SrCdNi6O8 (Pm-3)

This crystal was derived from CaNi3O4 (Pm-3n; itself a constructed crystal) by replacing Ca by Cd, then replacing 50% of the Cd by Sr in an ordered pattern.

Structure relaxed by r2SCAN in the program VASP. Relaxed separately: PBEsol (VASP) and the machine-learned potential PET-OMAD-S.

Computing times, on virtual CPUs of a shared Intel Xeon server
Method | k-points | One run
r2SCAN (VASP) | 6×6×6 | not given
PBEsol (VASP) | 6×6×6 | not given
revTPSS (VASP) | 6×6×6 | not given
OFR2 (VASP) | 6×6×6 | not given
HSE06 (VASP) | 6×6×6 | not given
PET-OMAD-S | n/a | under 1 s on 1 CPU
PBEsol+DMFT (w2dynamics) | 8×8×8 | 13 min on 8 CPUs
One run is the wall time to compute the 16-atom cell from scratch, at fixed geometry with those k-points, plus any analysis of its bands, orbitals and charges, which differs between methods. HSE06 (VASP) takes its exact exchange from every second k-point along each axis. DMFT's k-points and times are for primitive cells, which can have fewer atoms, and one run covers its bands and all the iterations of its loop.

The properties listed below are for a state with no moment on Ni. The density of states is a broadened average over interpolated bands, and can be 20% or more from the value at the Fermi level itself.

The crystal is cubic (Pm-3). Its primitive cell in extended XYZ format, in Å:
16
Lattice="5.4752 0 0 0 5.4752 0 0 0 5.4752" pbc="T T T"
O 1.395 1.395 1.395
O 4.08 4.08 4.08
O 1.395 4.08 4.08
O 4.08 1.395 1.395
O 4.08 4.08 1.395
O 1.395 1.395 4.08
O 4.08 1.395 4.08
O 1.395 4.08 1.395
Sr 0 0 0
Cd 2.738 2.738 2.738
Ni 1.394 0 2.738
Ni 4.081 0 2.738
Ni 2.738 4.081 0
Ni 2.738 1.394 0
Ni 0 2.738 4.081
Ni 0 2.738 1.394

Method | Formation energy (eV/atom) | Volume per atom (Å³) | Bulk modulus (GPa) | Density of states within 0.4 eV of E_F (states/eV per atom)
r2SCAN | −1.277 | 10.26 | n/a | 0.34
PBEsol | −1.123 | 10.12 | n/a | 0.46
PET-OMAD-S | n/a | 10.10 | 192 | n/a

It has no band gap in r2SCAN, and the states at the Fermi level are mainly Ni d. Dynamical mean-field theory (PBEsol+DMFT in w2dynamics; U = 8.9 eV and J = 0.93 eV on Ni d; a static U of 8 eV on O p) describes the paramagnet at 600 K. Such results depend on U and J, and a gap is typically 0.6 eV off. The paramagnet is an insulator, whose states are 53% Ni d just below the gap and 80% just above. It has a gap of about 1.3 eV and unscreened d moments of up to 1.8 μB.

At 0 K, PET-OMAD-S finds no imaginary vibration at the zone centre. Its r2SCAN energy of mixing from CdNi3O4 and SrNi3O4 in the Pm-3n structure is −7 meV/atom.